Relaxed structures from a DFT study of these cases:
- tricarbonyl(2,3-dimethylbutadiene)ruthenium adsorbed on hydroxylated monoclinic ZrO2(-111), with 4.5 bridging OH per nm²
- the reaction Ru(dmbd)(CO)3 → RuC9H10O3* (in which its C bonds to the surface's O; Ru(dmbd)(CO)3 = tricarbonyl(2,3-dimethylbutadiene)ruthenium) on hydroxylated monoclinic ZrO2(-111), with 4.5 bridging OH per nm²
- the reaction Ru(dmbd)(CO)3 → Ru(dmbd)(CO)2* + CO (Ru(dmbd)(CO)3 = tricarbonyl(2,3-dimethylbutadiene)ruthenium) on hydroxylated monoclinic ZrO2(-111), with 4.5 bridging OH per nm²
- the reaction O-H* + Ru(dmbd)(CO)3 → O-Ru(CO)3(dmbd·H)* (Ru(dmbd)(CO)3 = tricarbonyl(2,3-dimethylbutadiene)ruthenium) on hydroxylated monoclinic ZrO2(-111), with 4.5 bridging OH per nm²

They can include metastable forms and reference structures, such as a clean host or a free molecule. Learned potentials proposed many of the starting structures, and made any amorphous part.

A slab (C9H22O81RuZr36), relaxed in r2SCAN+rVV10 with the first 45 atoms held:
149
Lattice="11.9703 0 0 -4.9808 11.1149 0 0 0 32.5" pbc="T T F"
H 0.136 2.003 6.001
H 6.455 5.707 6.001
H 0.808 9.414 6
H 7.439 2.71 6.131
H 1.79 6.416 6.131
H -3.862 10.115 6.135
O -0.314 2.757 6.399
O 6.005 6.461 6.4
O 0.357 10.167 6.4
O 7.946 3.331 6.665
O 2.297 7.037 6.664
O -3.355 10.739 6.665
O 10.665 0.424 7.316
O 5.014 4.129 7.315
O -0.636 7.834 7.316
O 4.15 0.677 7.63
O 8.146 0.699 7.563
Zr 9.684 2.355 7.648
O -1.501 4.382 7.631
O 2.496 4.404 7.561
Zr 4.033 6.059 7.648
O -3.154 8.109 7.562
O 4.819 8.087 7.63
Zr -1.617 9.764 7.648
Zr 3.741 2.632 8.046
Zr -1.91 6.337 8.046
Zr 4.411 10.042 8.046
Zr 6.226 0.108 8.101
Zr 0.575 3.813 8.1
Zr 6.894 7.518 8.101
O 1.75 2.014 8.175
O 8.07 5.719 8.178
O 2.42 9.424 8.178
Zr 0.501 0.4 8.405
Zr 6.821 4.106 8.405
Zr 1.17 7.811 8.405
O 5.89 2.14 8.743
O 0.24 5.845 8.743
O 6.559 9.55 8.743
O -0.659 2.231 9.026
O 5.661 5.936 9.027
O 0.01 9.641 9.027
O 8.57 3.07 9.241
O 2.919 6.775 9.241
O -2.731 10.48 9.24
O 3.803 3.021 9.993
O -1.863 6.72 9.976
O 4.459 10.404 9.999
O 6.688 0.186 10.336
O 1.029 3.877 10.303
O 7.347 7.611 10.305
O 0.245 0.315 10.546
O 6.564 4.015 10.541
O 0.916 7.736 10.54
Zr -0.085 5.732 10.84
Zr 6.222 9.437 10.848
Zr 5.554 2.037 10.862
O 4.25 0.472 11.027
O -1.399 4.168 11.044
Zr 6.052 6.034 11.131
O 4.914 7.869 11.053
Zr -0.277 2.332 11.165
Zr 0.39 9.745 11.173
Zr 8.625 3.545 11.252
Zr 2.958 7.233 11.291
Zr -2.681 10.975 11.257
O 9.728 1.714 11.397
O 4.116 5.431 11.443
O -1.568 9.159 11.397
Zr 8.424 0.148 11.607
Zr 2.774 3.876 11.591
Zr -2.873 7.585 11.569
O 1.794 1.888 11.891
O 8.113 5.575 11.861
O 2.451 9.25 11.928
O 1.65 5.685 12.038
O 7.301 1.991 12.125
O -4.004 9.411 12.115
O -1.097 6.68 12.396
O 4.558 2.911 12.472
O 5.224 10.303 12.463
O -0.253 2.709 13.186
O 6.149 6.566 13.15
O 0.435 10.208 13.206
O 8.993 3.656 13.391
O -2.326 11.073 13.395
O 3.28 7.297 13.509
O 8.081 0.031 13.714
O 2.484 3.777 13.705
O -3.2 7.453 13.676
Zr 1.51 1.783 14.027
Zr 7.887 5.47 14.009
Zr 2.175 9.153 14.06
O 6.576 3.907 14.245
Zr 7.749 2.08 14.327
Zr -3.504 9.506 14.324
O 0.278 0.178 14.369
Zr 4.592 3.318 14.422
O 0.004 5.111 14.447
Zr -1.079 6.951 14.35
Zr 5.262 10.661 14.406
Zr 2.027 5.702 14.495
O 0.938 7.56 14.474
Zr 5.098 7.258 14.675
O 9.822 1.491 14.82
Zr -1.361 3.538 14.757
O -1.47 8.94 14.776
O 6.534 8.892 14.849
Zr -0.685 10.97 14.786
O 5.832 1.525 14.87
O 4.209 5.349 14.992
O 3.33 1.772 15.086
O 3.992 9.115 15.115
O -2.358 5.489 15.163
O 0.45 2.72 15.749
O 6.78 6.266 15.733
O 1.055 10.035 15.79
O 8.624 3.143 16.023
H 0.98 3.472 16.075
O -2.595 10.561 16.052
H 7.301 6.906 16.229
H 1.563 10.726 16.229
H 1.934 0.211 16.428
H 8.172 3.906 16.4
O 1.834 5.385 16.406
H 0.457 7.804 16.872
H -0.323 6.211 17.014
O 4.407 3.251 17.368
O 4.563 7.509 17.351
C -0.072 7.128 17.545
C 3.776 6.773 17.746
C 3.67 4.029 17.765
H 0.24 4.361 17.793
H -0.999 7.635 17.845
Ru 2.538 5.466 18.337
C 0.597 4.417 18.812
C 0.72 6.87 18.802
H 1.328 8.916 18.86
H 0.563 3.495 19.379
C 0.583 5.641 19.513
C 0.993 8.148 19.558
H 0.074 8.522 20.027
C 3.295 5.477 20.058
H 1.749 8.041 20.335
C 0.564 5.603 21.017
O 3.826 5.478 21.075
H -0.476 5.741 21.329
H 0.901 4.641 21.401
H 1.146 6.394 21.486

A slab (C8H22O80RuZr36), relaxed in r2SCAN+rVV10 with the first 45 atoms held:
147
Lattice="11.9703 0 0 -4.9808 11.1149 0 0 0 32.5" pbc="T T F"
H 0.136 2.003 6.001
H 6.455 5.707 6.001
H 0.808 9.414 6
H 7.439 2.71 6.131
H 1.79 6.416 6.131
H -3.862 10.115 6.135
O -0.314 2.757 6.399
O 6.005 6.461 6.4
O 0.357 10.167 6.4
O 7.946 3.331 6.665
O 2.297 7.037 6.664
O -3.355 10.739 6.665
O 10.665 0.424 7.316
O 5.014 4.129 7.315
O -0.636 7.834 7.316
O 4.15 0.677 7.63
O 8.146 0.699 7.563
Zr 9.684 2.355 7.648
O -1.501 4.382 7.631
O 2.496 4.404 7.561
Zr 4.033 6.059 7.648
O -3.154 8.109 7.562
O 4.819 8.087 7.63
Zr -1.617 9.764 7.648
Zr 3.741 2.632 8.046
Zr -1.91 6.337 8.046
Zr 4.411 10.042 8.046
Zr 6.226 0.108 8.101
Zr 0.575 3.813 8.1
Zr 6.894 7.518 8.101
O 1.75 2.014 8.175
O 8.07 5.719 8.178
O 2.42 9.424 8.178
Zr 0.501 0.4 8.405
Zr 6.821 4.106 8.405
Zr 1.17 7.811 8.405
O 5.89 2.14 8.743
O 0.24 5.845 8.743
O 6.559 9.55 8.743
O -0.659 2.231 9.026
O 5.661 5.936 9.027
O 0.01 9.641 9.027
O 8.57 3.07 9.241
O 2.919 6.775 9.241
O -2.731 10.48 9.24
O 3.803 3.017 9.992
O -1.858 6.714 9.98
O 4.459 10.408 9.995
O 6.685 0.188 10.333
O 1.036 3.892 10.311
O 7.345 7.609 10.309
O 0.241 0.314 10.544
O 6.56 4.018 10.543
O 0.918 7.727 10.543
Zr -0.087 5.732 10.838
Zr 6.224 9.442 10.847
Zr 5.553 2.038 10.871
O 4.25 0.469 11.03
O -1.399 4.171 11.033
O 4.912 7.872 11.042
Zr 6.047 6.037 11.149
Zr -0.279 2.335 11.167
Zr 0.39 9.746 11.173
Zr 8.622 3.549 11.252
Zr 2.967 7.252 11.281
Zr -2.682 10.97 11.257
O 9.733 1.718 11.401
O 4.102 5.436 11.443
O -1.567 9.149 11.394
Zr 8.422 0.151 11.601
Zr 2.789 3.855 11.587
Zr -2.876 7.581 11.569
O 1.786 1.88 11.884
O 8.108 5.579 11.859
O 2.446 9.261 11.918
O 7.305 1.994 12.115
O 1.646 5.688 12.093
O -4.003 9.409 12.109
O -1.089 6.662 12.405
O 4.549 2.904 12.476
O 5.218 10.304 12.454
O -0.246 2.749 13.185
O 6.127 6.558 13.172
O 0.426 10.188 13.207
O 8.993 3.661 13.389
O -2.324 11.066 13.39
O 3.283 7.333 13.483
O 8.08 0.037 13.703
O 2.473 3.758 13.694
O -3.202 7.452 13.666
Zr 1.507 1.771 14.025
Zr 7.879 5.47 14.01
Zr 2.165 9.167 14.066
O 6.56 3.902 14.218
O 0.268 0.174 14.329
Zr 7.733 2.083 14.319
Zr 2.063 5.719 14.335
Zr -3.509 9.501 14.322
Zr -1.08 6.957 14.354
Zr 5.254 10.67 14.396
Zr 4.585 3.314 14.46
O 0.952 7.542 14.501
O 0.035 5.131 14.558
Zr 5.095 7.29 14.73
O 5.815 1.507 14.808
O 9.822 1.502 14.809
Zr -1.366 3.535 14.765
O -1.475 8.933 14.776
O 6.523 8.9 14.83
Zr -0.687 10.973 14.789
O 4.11 5.376 14.945
O 3.315 1.765 15.09
O 3.982 9.133 15.105
O -2.354 5.491 15.158
O 6.779 6.234 15.702
O 0.43 2.66 15.751
O 1.039 10.032 15.773
O 8.601 3.141 16.012
O -2.611 10.561 16.036
H 0.995 3.361 16.122
H 1.549 10.62 16.34
H 1.923 0.204 16.43
H 8.127 3.879 16.413
O 1.84 5.264 16.419
H 7.236 6.751 16.371
H 0.922 5.444 16.645
O 4.933 3.4 16.958
O 4.849 7.499 17.226
C 4.203 4.097 17.552
C 4.129 6.704 17.703
H -0.63 5.205 18.154
Ru 3.032 5.337 18.26
H -0.011 3.551 18.353
H 0.706 7.063 18.639
C -0.156 4.51 18.853
C 1.407 6.486 19.234
H 1.338 2.326 19.415
C 1.114 5.091 19.41
H -0.875 4.352 19.662
C 2.117 4.272 19.981
H 1.876 7.048 20.033
H 2.93 2.305 20.18
C 1.957 2.794 20.179
C 3.354 4.959 20.326
H 4.178 4.319 20.625
H 3.298 5.873 20.91
H 1.491 2.594 21.15

A slab (C8H22O80RuZr36), relaxed in r2SCAN+rVV10 with the first 45 atoms held:
147
Lattice="11.9703 0 0 -4.9808 11.1149 0 0 0 32.5" pbc="T T F"
H 0.136 2.003 6.001
H 6.455 5.707 6.001
H 0.808 9.414 6
H 7.439 2.71 6.131
H 1.79 6.416 6.131
H -3.862 10.115 6.135
O -0.314 2.757 6.399
O 6.005 6.461 6.4
O 0.357 10.167 6.4
O 7.946 3.331 6.665
O 2.297 7.037 6.664
O -3.355 10.739 6.665
O 10.665 0.424 7.316
O 5.014 4.129 7.315
O -0.636 7.834 7.316
O 4.15 0.677 7.63
O 8.146 0.699 7.563
Zr 9.684 2.355 7.648
O -1.501 4.382 7.631
O 2.496 4.404 7.561
Zr 4.033 6.059 7.648
O -3.154 8.109 7.562
O 4.819 8.087 7.63
Zr -1.617 9.764 7.648
Zr 3.741 2.632 8.046
Zr -1.91 6.337 8.046
Zr 4.411 10.042 8.046
Zr 6.226 0.108 8.101
Zr 0.575 3.813 8.1
Zr 6.894 7.518 8.101
O 1.75 2.014 8.175
O 8.07 5.719 8.178
O 2.42 9.424 8.178
Zr 0.501 0.4 8.405
Zr 6.821 4.106 8.405
Zr 1.17 7.811 8.405
O 5.89 2.14 8.743
O 0.24 5.845 8.743
O 6.559 9.55 8.743
O -0.659 2.231 9.026
O 5.661 5.936 9.027
O 0.01 9.641 9.027
O 8.57 3.07 9.241
O 2.919 6.775 9.241
O -2.731 10.48 9.24
O 3.799 3.015 9.992
O -1.853 6.715 9.988
O 4.469 10.427 9.986
O 6.681 0.2 10.318
O 1.04 3.901 10.322
O 7.354 7.605 10.315
O 0.242 0.314 10.546
O 6.56 4.022 10.546
O 0.912 7.722 10.546
Zr -0.09 5.734 10.841
Zr 6.232 9.442 10.845
Zr 5.555 2.036 10.859
O 4.242 0.464 11.012
O -1.403 4.169 11.008
O 4.915 7.875 11.005
Zr -0.28 2.342 11.169
Zr 6.038 6.045 11.17
Zr 0.385 9.752 11.164
Zr 8.619 3.558 11.261
Zr 2.974 7.267 11.257
Zr -2.683 10.962 11.263
O 9.744 1.728 11.417
O 4.093 5.435 11.427
O -1.56 9.132 11.414
Zr 8.426 0.166 11.578
Zr 2.79 3.852 11.596
Zr -2.877 7.568 11.585
O 1.778 1.871 11.886
O 8.095 5.581 11.882
O 2.446 9.292 11.868
O 7.305 1.998 12.107
O 1.656 5.698 12.114
O -4.002 9.399 12.111
O -1.109 6.584 12.439
O 5.205 10.291 12.44
O 4.539 2.88 12.467
O -0.229 2.833 13.195
O 6.102 6.567 13.193
O 0.441 10.243 13.191
O 8.998 3.663 13.393
O 3.338 7.393 13.397
O -2.312 11.052 13.392
O 8.094 0.051 13.682
O 2.439 3.746 13.702
O -3.197 7.456 13.688
Zr 1.524 1.77 14.022
Zr 7.858 5.482 14.026
Zr 2.196 9.203 14
O 6.577 3.885 14.227
O 0.935 7.595 14.245
O 0.265 0.172 14.258
Zr 7.75 2.088 14.323
Zr 2.097 5.786 14.272
Zr -3.536 9.489 14.335
Zr 4.596 3.272 14.44
Zr -1.052 6.967 14.379
Zr 5.265 10.673 14.379
O 5.841 1.478 14.846
O 9.834 1.517 14.797
Zr -1.354 3.533 14.785
O 4.149 5.28 14.751
Zr 4.994 7.266 14.775
O -1.459 8.921 14.805
Zr -0.684 10.949 14.783
O 0.194 5.192 14.857
O 6.504 8.904 14.851
O 3.317 1.74 15.095
O -2.319 5.463 15.121
O 3.987 9.174 15.119
O 6.73 6.248 15.727
O 0.394 2.56 15.764
O 1.069 9.963 15.768
O 8.626 3.14 16.022
O -2.653 10.544 16.031
O 2.884 6.896 16.052
H 0.918 3.18 16.283
H 2.424 7.703 16.314
H 1.577 10.61 16.269
H 1.872 0.176 16.436
H 8.158 3.873 16.438
H 7.183 6.752 16.41
O 4.795 3.603 16.933
H 0.159 6.084 17.241
C 4.303 4.579 17.357
H 0.372 7.843 17.399
C 0.317 6.9 17.95
Ru 3.589 6.146 18.019
H 0.417 4.253 18.245
C 5.252 6.965 18.282
H 2.216 8.72 18.484
H -0.564 6.957 18.596
O 6.277 7.403 18.593
C 1.544 6.704 18.796
H 1.707 3.307 19.011
C 2.446 7.794 19.003
C 1.083 4.197 19.107
C 1.927 5.424 19.275
H 0.45 4.052 19.99
C 3.213 5.378 19.957
H 2.935 7.931 19.959
H 3.577 4.388 20.207
H 3.422 6.11 20.732

A slab (C9H22O81RuZr36), relaxed in r2SCAN+rVV10 with the first 45 atoms held:
149
Lattice="11.9703 0 0 -4.9808 11.1149 0 0 0 32.5" pbc="T T F"
H 0.136 2.003 6.001
H 6.455 5.707 6.001
H 0.808 9.414 6
H 7.439 2.711 6.131
H 1.79 6.416 6.131
H -3.862 10.115 6.135
O -0.314 2.757 6.399
O 6.005 6.461 6.4
O 0.357 10.167 6.4
O 7.946 3.331 6.665
O 2.297 7.037 6.664
O -3.355 10.739 6.665
O 10.665 0.424 7.316
O 5.014 4.129 7.315
O -0.636 7.834 7.316
O 4.149 0.677 7.63
O 8.146 0.699 7.563
Zr 9.684 2.355 7.648
O -1.501 4.382 7.631
O 2.496 4.404 7.561
Zr 4.033 6.059 7.648
O -3.155 8.109 7.562
O 4.819 8.087 7.63
Zr -1.617 9.764 7.648
Zr 3.741 2.632 8.046
Zr -1.91 6.337 8.046
Zr 4.411 10.042 8.046
Zr 6.226 0.108 8.101
Zr 0.575 3.813 8.1
Zr 6.894 7.518 8.101
O 1.751 2.014 8.175
O 8.07 5.719 8.178
O 2.42 9.424 8.178
Zr 0.501 0.4 8.405
Zr 6.821 4.106 8.405
Zr 1.17 7.811 8.405
O 5.89 2.14 8.743
O 0.24 5.845 8.743
O 6.559 9.55 8.743
O -0.659 2.231 9.026
O 5.661 5.936 9.027
O 0.01 9.641 9.027
O 8.57 3.07 9.241
O 2.919 6.775 9.241
O -2.731 10.48 9.241
O 3.79 2.997 9.996
O -1.845 6.724 9.991
O 4.463 10.421 9.983
O 6.678 0.199 10.31
O 1.035 3.892 10.331
O 7.353 7.598 10.309
O 0.248 0.32 10.543
O 6.561 4.018 10.546
O 0.91 7.722 10.542
Zr 5.556 2.031 10.847
Zr 6.229 9.439 10.842
Zr -0.095 5.74 10.866
O 4.243 0.462 11.037
O -1.401 4.175 11.026
O 4.919 7.876 11.035
Zr 0.399 9.741 11.14
Zr -0.28 2.337 11.174
Zr 6.04 6.041 11.168
Zr 8.619 3.562 11.257
Zr 2.971 7.252 11.255
Zr -2.684 10.957 11.278
O 9.735 1.741 11.397
O 4.082 5.421 11.402
O -1.546 9.141 11.443
Zr 8.429 0.17 11.578
Zr 2.773 3.854 11.602
Zr -2.866 7.565 11.579
O 1.776 1.85 11.92
O 8.106 5.589 11.88
O 2.46 9.281 11.86
O 7.3 1.997 12.111
O 1.651 5.697 12.114
O -4.003 9.396 12.083
O 5.231 10.367 12.419
O 4.547 2.889 12.457
O -1.101 6.609 12.474
O -0.236 2.797 13.205
O 6.072 6.456 13.186
O 0.484 10.272 13.158
O 8.977 3.666 13.388
O 3.34 7.359 13.391
O -2.363 11.032 13.478
O 8.096 0.038 13.678
O 2.431 3.744 13.706
O -3.171 7.47 13.687
Zr 7.825 5.479 14.024
Zr 2.233 9.17 14.009
Zr 1.496 1.76 14.066
O 0.904 7.614 14.222
Zr 7.794 2.093 14.319
O 6.588 3.877 14.322
Zr 2.081 5.787 14.323
Zr -3.584 9.426 14.337
Zr 4.585 3.261 14.4
Zr -1.07 7.02 14.441
Zr 5.244 10.658 14.376
O 0.285 0.137 14.491
O 6.366 8.833 14.553
O 9.832 1.532 14.747
Zr -0.548 10.99 14.702
O 5.856 1.489 14.836
Zr -1.358 3.57 14.787
O 0.157 5.23 14.826
O 4.173 5.207 14.814
Zr 4.958 7.241 14.775
O -1.516 9.08 14.958
O 3.313 1.716 15.105
O -2.34 5.479 15.09
O 3.966 9.18 15.149
O 6.743 6.349 15.741
O 1.128 9.948 15.71
O 0.365 2.62 15.77
O 8.698 3.144 16.033
O 2.923 6.835 16.006
H 7.293 7.018 16.178
H 1.612 10.512 16.32
H 0.864 3.174 16.378
H 8.252 3.893 16.447
H 2.455 7.569 16.42
O -3.758 9.013 16.402
H 7.279 9.119 16.665
H 10.446 0.593 17.169
O -0.944 7.048 17.191
O 4.149 0.139 17.267
H 0.822 0.36 17.697
C -1.571 10.475 17.703
H 4.253 10.508 17.688
C -1.651 7.76 17.762
H 5.021 7.07 17.909
C 5.169 11.027 17.978
H 4.062 8.549 18.109
H 7.46 7.048 18.333
Ru -2.827 9.194 18.317
C 6.293 10.096 18.326
C 4.908 7.986 18.502
C 6.185 8.77 18.533
C -4.326 10.736 18.491
H 9.908 0.569 18.821
C 7.428 7.997 18.885
H 0.701 0.175 19.437
H 4.647 7.647 19.511
H 7.406 7.709 19.943
C -2.38 9.298 20.127
O -2.152 9.361 21.247

A slab (C9H22O81RuZr36), relaxed in r2SCAN+rVV10 with the first 45 atoms held:
149
Lattice="11.9703 0 0 -4.9808 11.1149 0 0 0 32.5" pbc="T T F"
H 0.136 2.003 6.001
H 6.455 5.707 6.001
H 0.808 9.414 6
H 7.439 2.71 6.131
H 1.79 6.416 6.131
H -3.862 10.115 6.135
O -0.314 2.757 6.399
O 6.005 6.461 6.4
O 0.357 10.167 6.4
O 7.946 3.331 6.665
O 2.297 7.037 6.664
O -3.355 10.739 6.665
O 10.665 0.424 7.316
O 5.014 4.129 7.315
O -0.636 7.834 7.316
O 4.15 0.677 7.63
O 8.146 0.699 7.563
Zr 9.684 2.355 7.648
O -1.501 4.382 7.631
O 2.496 4.404 7.561
Zr 4.033 6.059 7.648
O -3.154 8.109 7.562
O 4.819 8.087 7.63
Zr -1.617 9.764 7.648
Zr 3.741 2.632 8.046
Zr -1.91 6.337 8.046
Zr 4.411 10.042 8.046
Zr 6.226 0.108 8.101
Zr 0.575 3.813 8.1
Zr 6.894 7.518 8.101
O 1.75 2.014 8.175
O 8.07 5.719 8.178
O 2.42 9.424 8.178
Zr 0.501 0.4 8.405
Zr 6.821 4.106 8.405
Zr 1.17 7.811 8.405
O 5.89 2.14 8.743
O 0.24 5.845 8.743
O 6.559 9.55 8.743
O -0.659 2.231 9.026
O 5.661 5.936 9.027
O 0.01 9.641 9.027
O 8.57 3.07 9.241
O 2.919 6.775 9.241
O -2.731 10.48 9.241
O 3.793 3.01 9.979
O -1.865 6.689 9.988
O 4.473 10.411 9.991
O 6.686 0.192 10.314
O 1.013 3.897 10.316
O 7.357 7.585 10.331
O 0.238 0.316 10.545
O 6.572 4.021 10.545
O 0.912 7.727 10.543
Zr 5.546 2.031 10.833
Zr -0.09 5.738 10.838
Zr 6.24 9.434 10.849
O 4.245 0.469 11.018
O 4.93 7.869 11.041
O -1.404 4.162 11.093
Zr -0.279 2.335 11.203
Zr 6.039 6.032 11.198
Zr 0.386 9.747 11.163
Zr 8.626 3.541 11.281
Zr 2.975 7.26 11.261
Zr -2.686 10.969 11.25
O 9.731 1.725 11.429
O 4.088 5.434 11.393
O -1.568 9.135 11.395
Zr 8.438 0.142 11.574
Zr 2.769 3.874 11.565
Zr -2.876 7.567 11.585
O 1.784 1.881 11.863
O 8.107 5.531 11.94
O 2.464 9.286 11.88
O 7.284 1.991 12.092
O 1.645 5.702 12.091
O -3.995 9.413 12.105
O 4.553 2.941 12.416
O -1.103 6.618 12.416
O 5.246 10.309 12.445
O 6.066 6.456 13.238
O 0.438 10.206 13.17
O -0.261 2.704 13.254
O 3.333 7.323 13.387
O -2.326 11.07 13.385
O 8.95 3.562 13.6
O 8.173 0.076 13.676
O 2.442 3.759 13.651
O -3.224 7.467 13.666
Zr 1.52 1.768 14.018
Zr 2.169 9.183 14.006
Zr 7.826 5.462 14.082
O 0.265 0.15 14.344
Zr 7.597 2.031 14.255
Zr 2.134 5.805 14.31
Zr -1.07 7.003 14.348
O 0.94 7.608 14.274
Zr -3.524 9.488 14.318
Zr 4.526 3.26 14.37
Zr 5.315 10.566 14.41
O 6.561 3.839 14.451
O 5.695 1.444 14.593
O -1.457 8.937 14.738
O 4.151 5.215 14.826
O 0.176 5.264 14.773
O 6.489 8.872 14.764
Zr -0.704 10.955 14.775
Zr -1.198 3.725 14.93
Zr 4.953 7.214 14.862
O 3.979 9.123 15.025
O 3.293 1.77 15.143
O -2.347 5.545 15.096
O 9.74 1.447 15.271
O 0.571 2.676 15.662
O 1.092 10.062 15.73
O 6.712 6.273 15.757
O 2.964 6.843 16.03
O -2.596 10.51 16.02
H 1.636 10.716 16.193
C 9.085 1.085 16.421
O 7.855 1.405 16.356
H 2.518 7.594 16.44
H 1.955 0.115 16.495
H 7.137 6.653 16.529
H 0.878 2.714 16.57
O 10.253 3.636 16.854
H 10.416 2.842 17.377
O 5.285 8.241 17.364
C 5.155 9.386 17.523
C -0.263 0.675 17.828
Ru 9.943 0.08 18.002
O 0.844 1.001 17.963
H 2.064 11.018 18.34
H 6.977 2.263 18.506
H 8.445 3.168 18.871
C 2.962 10.939 18.94
C 7.791 2.368 19.219
C 8.502 1.06 19.401
H 3.006 10.054 19.562
H 10.34 3.074 19.882
C 9.784 0.981 20.026
C 5.375 10.788 20.147
H 7.363 2.674 20.18
H -0.382 2.01 20.548
C 10.516 2.199 20.506
H 4.761 9.951 20.456
H 6.403 10.735 20.487
H 10.188 2.444 21.522
